Relaxed crystal structures

CsAlS2 (C2/c), relaxed in r2SCAN:
{"group": "C2/c", "cell": {"a": 10.642, "b": 10.642, "c": 16.222, "beta": 99.4}, "sites": [["Cs", "8f", 0.4635, 0.1876, 0.1047], ["Cs", "8f", 0.2129, 0.0617, 0.5996], ["Al", "8f", 0.3966, 0.1895, 0.8277], ["Al", "8f", 0.142, 0.0651, 0.328], ["S", "4e", 0, 0.9394, 0.25], ["S", "4e", 0, 0.4363, 0.25], ["S", "8f", 0.2107, 0.4375, 0.0922], ["S", "8f", 0.2485, 0.1879, 0.2504], ["S", "8f", 0.4598, 0.3121, 0.5867]]}

CsAlSe2 (C2/c), relaxed in r2SCAN:
{"group": "C2/c", "cell": {"a": 7.804, "b": 12.773, "c": 6.05, "beta": 112.65}, "sites": [["Cs", "4e", 0, 0.3568, 0.25], ["Al", "4e", 0, 0.9975, 0.25], ["Se", "8f", 0.183, 0.1023, 0.0953]]}

CsAlSeS (P21/c), relaxed in r2SCAN:
{"group": "P2_1/n", "cell": {"a": 7.688, "b": 12.613, "c": 5.924, "beta": 112.66}, "sites": [["Cs", "4e", -0.0047, 0.3558, 0.2386], ["Al", "4e", -0.001, 0.9975, 0.2432], ["S", "4e", 0.1786, 0.0938, 0.0943], ["Se", "4e", 0.819, 0.1056, 0.4059]]}

Cs2Al2OSe3 (P-1), relaxed in r2SCAN:
{"group": "P-1", "cell": {"a": 8.135, "b": 7.342, "c": 11.363, "alpha": 110.48, "beta": 113.39, "gamma": 57.45}, "sites": [["Cs", "2i", 0.242, 0.4116, 0.4005], ["Cs", "2i", 0.2827, 0.3919, 0.9759], ["Al", "2i", 0.9492, 0.0186, 0.1228], ["Al", "2i", 0.9464, 0.0147, 0.3564], ["Se", "2i", 0.7586, 0.3425, 0.2582], ["Se", "2i", 0.2306, 1.0225, 0.1006], ["Se", "2i", 0.2292, 1.0223, 0.5368], ["O", "2i", 0.0079, 0.8315, 0.2133]]}

Cs3Al3OSe5 (P-1), relaxed in r2SCAN:
{"group": "P-1", "cell": {"a": 7.512, "b": 7.87, "c": 17.387, "alpha": 117.52, "beta": 95.13, "gamma": 62.27}, "sites": [["Cs", "2i", 0.3571, 0.3511, 0.2152], ["Cs", "2i", 0.367, 0.3445, 0.5426], ["Cs", "2i", 0.276, 0.3686, 0.899], ["Al", "2i", 0.9755, 0.021, 0.0896], ["Al", "2i", 0.9786, 0.0135, 0.2422], ["Al", "2i", 0.9965, -0.0098, 0.4098], ["Se", "2i", 0.8766, 0.3403, 0.23], ["Se", "2i", 0.2711, 0.9369, 0.0066], ["Se", "2i", 0.263, 0.9232, 0.3168], ["Se", "2i", 0.7205, 0.0475, 0.328], ["Se", "2i", 0.9079, 0.2965, 0.5539], ["O", "2i", 0.0101, 0.8411, 0.129]]}

Cs3Al3OSe4S (P-1), relaxed in r2SCAN:
{"group": "P-1", "cell": {"a": 7.481, "b": 7.452, "c": 17.162, "alpha": 111.61, "beta": 88.9, "gamma": 64.63}, "sites": [["Cs", "2i", 0.3211, 0.3474, 0.2348], ["Cs", "2i", 0.3534, 0.3517, 0.5561], ["Cs", "2i", 0.2971, 0.3625, 0.9065], ["Al", "2i", 0.9616, 0.0179, 0.0889], ["Al", "2i", 0.9567, -0.0009, 0.2418], ["Al", "2i", 0.9933, -0.0125, 0.413], ["Se", "2i", 0.8377, 0.3355, 0.2223], ["Se", "2i", 0.2638, 0.9549, 0.0077], ["Se", "2i", 0.2468, 0.9243, 0.305], ["Se", "2i", 0.7156, 0.0191, 0.342], ["S", "2i", 0.9033, 0.2797, 0.5398], ["O", "2i", -0.008, 0.8326, 0.1334]]}

Cs3Al3OSe4S (P-1), relaxed in r2SCAN:
{"group": "P-1", "cell": {"a": 7.543, "b": 7.598, "c": 17.351, "alpha": 111.81, "beta": 102.74, "gamma": 59.17}, "sites": [["Cs", "2i", 0.2517, 0.4044, 0.2542], ["Cs", "2i", 0.2664, 0.3598, 0.9282], ["Cs", "2i", 0.3058, 0.3543, 0.5789], ["Al", "2i", 0.9509, 0.026, 0.0869], ["Al", "2i", 0.9411, 0.0253, 0.2407], ["Al", "2i", 0.9799, 0.0067, 0.4155], ["Se", "2i", 0.7422, 0.3424, 0.1945], ["Se", "2i", 0.213, 0.0613, 0.0456], ["Se", "2i", 0.1883, 0.0611, 0.3507], ["Se", "2i", 0.7445, 0.9528, 0.3036], ["S", "2i", 0.8314, 0.2729, 0.5325], ["O", "2i", 0.0285, 0.8459, 0.1422]]}

Cs3Al3OSe4S (P21/c), relaxed in r2SCAN:
{"group": "P2_1/c", "cell": {"a": 8.331, "b": 9.775, "c": 20.54, "beta": 114.04}, "sites": [["Cs", "4e", 0.3647, 0.8984, 0.2285], ["Cs", "4e", 0.3599, 0.9268, 0.5574], ["Cs", "4e", 0.3035, 0.9743, 0.8842], ["Al", "4e", 0.0859, 0.1528, 1.0224], ["Al", "4e", 0.1021, 0.1143, 0.3544], ["Al", "4e", 0.0812, 0.1723, 0.6634], ["O", "4e", 0.122, 0.2432, 0.0988], ["S", "4e", 0.213, 0.231, 0.4581], ["Se", "4e", 0.2235, 0.287, 0.7768], ["Se", "4e", 0.2146, 0.9246, 0.0422], ["Se", "4e", 0.2223, 0.8846, 0.3719], ["Se", "4e", 0.2019, 0.9411, 0.6918]]}
